Relaxed surfaces of LaGeH (Pnma)

Miller indices refer to the conventional cell with roughly a = 8.2 Å, b = 4.2 Å, c = 6.5 Å. A slab's termination, or an adsorbate's site, needn't be the most stable one. Unless it was free, the lattice is the bulk crystal's, which may come from another functional.

A (001) slab (8 Ge, 8 H and 8 La atoms), relaxed in r2SCAN:
24
Lattice="4.149 0 0 0 8.3005 0 0 0 26.8005" pbc="T T F"
H 1.037 0.395 7.764
La 3.112 1.484 7.943
Ge 1.037 3.783 8.056
H 3.112 7.438 8.112
La 1.037 6.798 9.219
Ge 3.112 4.373 9.422
Ge 3.112 0.319 10.94
La 1.037 2.827 11.193
H 1.037 5.275 11.339
H 3.112 3.236 12.435
Ge 1.037 8.179 12.437
La 3.112 5.694 12.536
La 3.112 1.544 14.265
Ge 1.037 4.029 14.364
H 3.112 7.387 14.366
H 1.037 1.125 15.462
La 1.037 6.978 15.607
Ge 3.112 4.469 15.861
Ge 3.112 0.222 17.378
La 1.037 2.647 17.582
H 3.112 3.288 18.689
Ge 1.037 7.934 18.744
La 3.112 5.634 18.858
H 1.037 4.545 19.036

A (112) slab (20 Ge, 20 H and 20 La atoms), relaxed in r2SCAN:
60
Lattice="9.2797 0 0 -3.7101 9.8115 0 0 0 26.4064" pbc="T T F"
H 5.941 2.999 7.751
H 7.158 5.324 7.806
La 4.715 5.012 8.087
La -0.879 7.431 8.075
Ge 2.197 3.047 8.227
Ge 7.795 0.306 8.34
Ge 1.536 5.412 8.432
Ge 5.405 8.015 8.4
H 1.198 8.587 8.448
H -1.064 9.747 8.386
La 4.646 1.124 8.723
La -0.96 3.394 8.689
La 1.109 0.461 10.224
H 4.162 5.689 10.253
La 2.828 7.767 10.254
Ge 0.18 5.749 10.63
Ge 7.183 1.057 10.748
H 0.429 2.804 10.73
Ge 5.874 3.283 10.699
H 3.363 1.466 10.769
Ge -0.28 8.242 10.961
La 2.673 3.794 11.22
La 6.342 6.384 11.29
H 5.013 8.391 11.351
H 2.37 8.459 12.594
La -0.826 3.241 12.747
La 4.768 0.715 12.811
Ge -1.599 8.586 13.13
Ge 5.332 3.831 13.172
H 1.363 4.229 13.229
H -1.359 5.612 13.178
Ge 3.952 6.01 13.235
Ge 1.604 1.256 13.276
La 4.516 9.127 13.595
La 0.83 6.6 13.659
H 6.914 1.383 13.812
H 4.271 1.451 15.055
La 2.942 3.457 15.117
La 6.611 6.047 15.186
Ge 0.284 1.599 15.446
H 5.921 8.375 15.638
Ge 3.41 6.558 15.708
H -0.425 7.037 15.676
Ge 2.101 8.784 15.659
Ge -0.176 4.093 15.776
La 6.456 2.074 16.153
H 5.121 4.153 16.154
La -1.105 9.381 16.182
La 0.964 6.448 17.718
La 4.638 8.718 17.683
H 1.068 0.095 18.021
H 8.086 1.255 17.959
Ge 3.879 1.826 18.006
Ge -1.531 4.43 17.974
Ge 1.489 9.535 18.067
Ge -2.193 6.795 18.18
La 0.884 2.41 18.331
La 4.569 4.829 18.319
H 2.126 4.517 18.6
H 3.343 6.842 18.656

A (010) slab (12 Ge, 12 H and 12 La atoms), relaxed in r2SCAN:
36
Lattice="6.4166 0 0 0 8.3005 0 0 0 26.0126" pbc="T T F"
Ge 3.795 0.22 7.838
Ge 5.83 4.37 7.838
La 0.815 1.482 7.887
H 2.57 3.21 7.923
La 2.394 5.632 7.887
H 0.639 7.36 7.923
La 3.962 2.718 9.796
La 5.663 6.868 9.796
H 6.059 1 9.878
Ge 0.666 3.898 9.928
H 3.566 5.15 9.878
Ge 2.542 8.048 9.928
Ge 3.917 0.246 11.982
La 0.755 1.44 11.963
H 2.791 3.128 11.967
Ge 5.708 4.396 11.982
La 2.453 5.59 11.963
H 0.417 7.278 11.967
H 6 1.023 14.046
La 3.964 2.71 14.05
Ge 0.709 3.904 14.03
H 3.625 5.173 14.046
La 5.661 6.86 14.05
Ge 2.499 8.055 14.03
Ge 3.874 0.252 16.084
H 2.851 3.15 16.135
Ge 5.751 4.402 16.084
H 0.357 7.301 16.135
La 0.754 1.432 16.216
La 2.454 5.583 16.216
H 5.778 0.94 18.089
La 4.023 2.668 18.126
H 3.847 5.09 18.089
La 5.602 6.819 18.126
Ge 0.587 3.931 18.174
Ge 2.621 8.081 18.174

A (211) slab (16 Ge, 16 H and 16 La atoms), relaxed in r2SCAN:
48
Lattice="7.6412 0 0 -3.1354 10.8376 0 0 0 26.713" pbc="T T F"
H 1.678 0.938 8.162
La 2.424 8.923 8.802
Ge 6.492 1.076 8.871
H 0.198 8.232 9.066
Ge 4.906 6.938 9.176
La 1.374 2.853 9.324
La -1.552 9.889 9.427
Ge 2.734 5.817 9.537
H -0.208 4.668 9.562
Ge 4.22 0.807 9.809
La 5.315 3.851 10.127
H 3.957 9.481 10.576
H 1.371 1.019 10.871
La 0.015 6.634 11.056
Ge 1.133 9.701 11.543
Ge 2.704 4.601 11.797
H 5.55 5.571 11.833
La 6.871 0.644 12
La 3.884 7.585 12.101
H 5.197 2.655 12.218
Ge 0.384 3.634 12.224
Ge -1.181 9.406 12.555
La 3.05 1.602 12.766
H 1.733 7.242 13.17
H 3.655 9.59 13.543
La 5.474 4.392 13.947
Ge -1.072 7.425 14.158
Ge 0.498 2.36 14.489
H 3.326 3.339 14.495
La 1.504 9.246 14.612
La 1.653 5.35 14.713
H 2.974 0.423 14.88
Ge 5.82 1.393 14.916
Ge 4.255 7.13 15.169
La -2.267 10.198 15.657
H -0.488 4.975 15.842
H 1.431 7.351 16.137
La 3.208 2.143 16.586
Ge 4.304 5.187 16.904
Ge 5.79 0.177 17.176
H 1.09 1.326 17.151
La -0.701 6.942 17.286
La -0.492 3.141 17.389
Ge 0.483 9.894 17.537
H -2.451 8.599 17.647
Ge 2.032 4.918 17.842
La 2.965 7.908 17.911
H -0.796 5.056 18.551

A (011) slab (12 Ge, 12 H and 12 La atoms), relaxed in r2SCAN:
36
Lattice="7.6412 0 0 0 8.3005 0 0 0 25.1367" pbc="T T F"
Ge 4.336 4.197 7.968
Ge 0.516 8.254 7.968
H 1.217 5.085 8.528
H 5.037 7.366 8.528
La 5.548 1.417 8.684
La 1.727 2.733 8.684
La 6.746 5.707 9.376
La 2.926 6.744 9.376
H 3.337 0.965 9.598
H 7.157 3.185 9.598
Ge 0.467 0.256 10.398
Ge 4.287 3.894 10.398
Ge 1.973 4.348 11.335
Ge 5.793 8.103 11.335
H 6.783 5.226 11.842
H 2.962 7.224 11.842
La 3.196 1.399 12.128
La 7.017 2.751 12.128
La 4.643 5.549 13.009
La 0.822 6.901 13.009
H 1.056 1.076 13.294
H 4.876 3.074 13.294
Ge 5.866 0.197 13.802
Ge 2.045 3.953 13.802
Ge 7.372 4.406 14.739
Ge 3.551 8.044 14.739
H 4.502 5.115 15.539
H 0.681 7.335 15.539
La 1.092 1.557 15.761
La 4.913 2.594 15.761
La 2.291 5.567 16.453
La 6.111 6.883 16.453
H 6.622 0.934 16.608
H 2.801 3.216 16.608
Ge 3.502 0.046 17.168
Ge 7.323 4.104 17.168

A (111) slab (16 Ge, 16 H and 16 La atoms), relaxed in r2SCAN:
48
Lattice="7.6412 0 0 2.2529 9.002 0 0 0 28.1773" pbc="T T F"
H 1.757 2.236 8.149
Ge 2.837 7.113 8.161
H 7.312 6.253 8.333
La 1.335 4.395 8.66
Ge 6.478 2.512 8.769
La 5.274 5.477 9.224
La 7.879 8.467 9.392
La 1.592 0.668 9.77
Ge 4.246 2.494 9.761
H 5.628 7.759 10.079
Ge 2.715 6.69 10.585
H 1.365 3.041 10.686
H 7.151 0.596 11.069
Ge 8.007 5.927 11.267
H 5.217 4.934 11.542
Ge 4.287 1.108 11.921
La 6.89 2.951 11.87
La 3.047 4.111 12.336
La 5.442 7.158 12.619
Ge 1.97 1.15 12.988
La 9.286 8.299 13.108
H 3.297 6.314 13.48
Ge 8.118 5.344 13.743
H 6.779 1.614 13.911
H 7.133 8.3 14.266
Ge 5.794 4.569 14.434
H 2.974 3.599 14.697
La 4.626 1.614 15.069
Ge 4.3 8.764 15.189
La 0.829 2.755 15.558
La 3.224 5.802 15.842
La 7.022 6.962 16.308
Ge 9.625 8.805 16.256
H 8.695 4.979 16.635
Ge 5.905 3.986 16.91
H 4.508 0.315 17.108
H 4.906 6.872 17.491
Ge 3.556 3.223 17.592
H 0.643 2.155 18.098
La 2.426 0.243 18.408
Ge 2.025 7.419 18.417
La 6.033 1.446 18.785
La 8.638 4.436 18.954
Ge 7.434 7.401 19.408
La 4.936 5.518 19.517
H 6.6 3.661 19.845
Ge 3.434 2.8 20.017
H 4.514 7.677 20.028
